Relaxed structures: Fm-3m Au(111) on Pbcm CaNb2O4(010)

4 cells of Au(111) on 1 of CaNb2O4(010), with [1-21] along [100]; the film is strained by +0.3% and +0.2% in the plane and −0.4% along its normal. The learned potential PET-MAD placed the film on the substrate, for up to three pairs of terminations. DFT then relaxed up to 6 Å on each side of the interface, with the rest of the substrate held and the rest of the film rigid, and the same atoms of each slab alone.

The interface (Au20Ca8Nb16O32), relaxed in r2SCAN+rVV10:
76
Lattice="5.0485 0 0 0 5.8308 0 0 0 50.4" pbc="T T F"
Ca 0.886 4.374 7.482
O 0.046 0.006 8.843
O 0.048 2.904 8.842
O 2.581 4.37 8.827
O 2.55 1.453 8.911
Nb 4.227 1.455 10.131
Nb 4.24 4.37 10.123
Nb 1.738 0.007 10.162
Nb 1.739 2.902 10.161
O 2.572 4.371 11.431
O 2.591 1.455 11.453
O 0.025 2.923 11.473
O 0.023 5.822 11.474
Ca 0.966 1.458 13.06
Ca 4.082 4.373 13.146
O 5.01 0.027 14.739
O 5.01 2.888 14.739
O 2.457 1.458 14.807
O 2.487 4.373 14.764
Nb 0.804 4.373 16.028
Nb 3.311 0 16.073
Nb 0.804 1.458 16.117
Nb 3.311 2.915 16.073
O 2.457 4.373 17.339
O 2.487 1.458 17.381
O 5.01 2.942 17.406
O 5.01 5.804 17.406
Ca 4.082 1.458 19
Ca 0.966 4.373 19.086
O 0.039 0.027 20.679
O 2.592 1.458 20.747
O 0.039 2.888 20.679
O 2.561 4.373 20.704
Nb 1.738 0 22.013
Nb 1.738 2.915 22.013
Nb 4.245 4.373 21.968
Nb 4.245 1.458 22.057
O 2.561 1.458 23.321
O 0.039 2.942 23.346
O 2.592 4.373 23.279
O 0.039 5.804 23.346
Ca 0.966 1.458 24.94
Ca 4.082 4.373 25.025
O 5.014 0.017 26.608
O 5.015 2.903 26.608
O 2.467 4.376 26.631
O 2.455 1.461 26.665
Nb 3.304 2.926 27.919
Nb 3.304 5.826 27.919
Nb 0.805 1.461 27.963
Nb 0.807 4.376 27.952
O 2.485 4.376 29.133
O 4.975 0.023 29.197
O 2.505 1.461 29.203
O 4.975 2.9 29.197
Ca 4.158 1.463 30.775
Au 2.443 1.497 33.333
Au 5.007 2.967 33.344
Au 2.493 4.412 33.281
Au 5.011 0.02 33.352
Au 3.282 0.034 35.728
Au 3.283 2.96 35.727
Au 0.773 4.411 35.742
Au 0.755 1.497 35.75
Au 1.598 0.039 38.085
Au 4.122 1.496 38.085
Au 1.598 2.954 38.085
Au 4.122 4.412 38.085
Au 4.962 0.034 40.445
Au 2.437 1.492 40.445
Au 4.962 2.949 40.445
Au 2.437 4.407 40.445
Au 3.277 0.035 42.861
Au 0.753 1.492 42.861
Au 3.277 2.95 42.861
Au 0.753 4.408 42.861

The strained slab of Fm-3m Au(111) alone (Au20), relaxed in r2SCAN+rVV10:
20
Lattice="5.0485 0 0 0 5.8308 0 0 0 23.04" pbc="T T F"
Au 4.988 0.045 6.828
Au 2.462 1.503 6.828
Au 4.987 2.96 6.828
Au 2.464 4.418 6.828
Au 3.297 0.047 9.187
Au 0.772 1.504 9.187
Au 3.297 2.962 9.187
Au 0.773 4.42 9.187
Au 1.621 0.048 11.526
Au 4.145 1.506 11.526
Au 1.621 2.963 11.526
Au 4.145 4.421 11.526
Au 4.985 0.043 13.886
Au 2.461 1.501 13.886
Au 4.985 2.959 13.886
Au 2.461 4.416 13.886
Au 3.3 0.044 16.302
Au 0.776 1.502 16.302
Au 3.3 2.959 16.302
Au 0.776 4.417 16.302

The interface (Au20Ca8Nb16O32), relaxed in r2SCAN+rVV10:
76
Lattice="5.0485 0 0 0 5.8308 0 0 0 50.4" pbc="T T F"
Ca 4.236 1.464 7.391
O 0.015 0.055 8.904
O 2.597 1.456 8.897
O 0.018 2.857 8.907
O 2.575 4.369 8.896
Nb 4.239 4.371 10.121
Nb 1.731 2.927 10.155
Nb 1.731 5.815 10.154
Nb 4.232 1.456 10.278
O 2.583 4.372 11.428
O 2.532 1.456 11.481
O 0.043 2.955 11.522
O 0.044 5.791 11.521
Ca 0.966 1.458 13.098
Ca 4.082 4.373 13.184
O 5.01 0.027 14.778
O 2.457 1.458 14.845
O 5.01 2.888 14.778
O 2.487 4.373 14.802
Nb 3.311 0 16.111
Nb 3.311 2.915 16.111
Nb 0.804 4.373 16.067
Nb 0.804 1.458 16.155
O 2.487 1.458 17.42
O 5.01 2.942 17.444
O 2.457 4.373 17.377
O 5.01 5.804 17.444
Ca 4.082 1.458 19.038
Ca 0.966 4.373 19.124
O 0.039 0.027 20.717
O 0.039 2.888 20.717
O 2.561 4.373 20.742
O 2.592 1.458 20.785
Nb 4.245 4.373 22.006
Nb 1.738 0 22.051
Nb 4.245 1.458 22.095
Nb 1.738 2.915 22.051
O 2.592 4.373 23.317
O 2.561 1.458 23.36
O 0.039 2.942 23.384
O 0.039 5.804 23.384
Ca 0.966 1.458 24.978
Ca 4.082 4.373 25.064
O 5.003 0.031 26.635
O 5.003 2.876 26.635
O 2.45 1.452 26.723
O 2.518 4.368 26.68
Nb 0.826 4.368 27.882
Nb 3.312 0.014 27.998
Nb 0.799 1.452 28.032
Nb 3.311 2.891 27.997
O 2.48 1.453 29.22
O 5.028 2.98 29.218
O 2.434 4.367 29.22
O 5.029 5.755 29.218
Ca 0.8 4.362 30.875
Au 2.476 1.404 33.362
Au 5.012 2.848 33.428
Au 2.53 4.319 33.416
Au 5.007 5.798 33.438
Au 4.201 1.404 35.83
Au 1.692 2.855 35.812
Au 4.22 4.317 35.836
Au 1.693 5.78 35.813
Au 0.853 1.399 38.171
Au 3.377 2.857 38.171
Au 0.853 4.315 38.171
Au 3.377 5.772 38.171
Au 2.538 1.395 40.532
Au 0.014 2.852 40.532
Au 2.538 4.31 40.532
Au 0.014 5.768 40.532
Au 4.222 1.395 42.948
Au 1.698 2.853 42.948
Au 4.222 4.311 42.948
Au 1.698 5.769 42.948
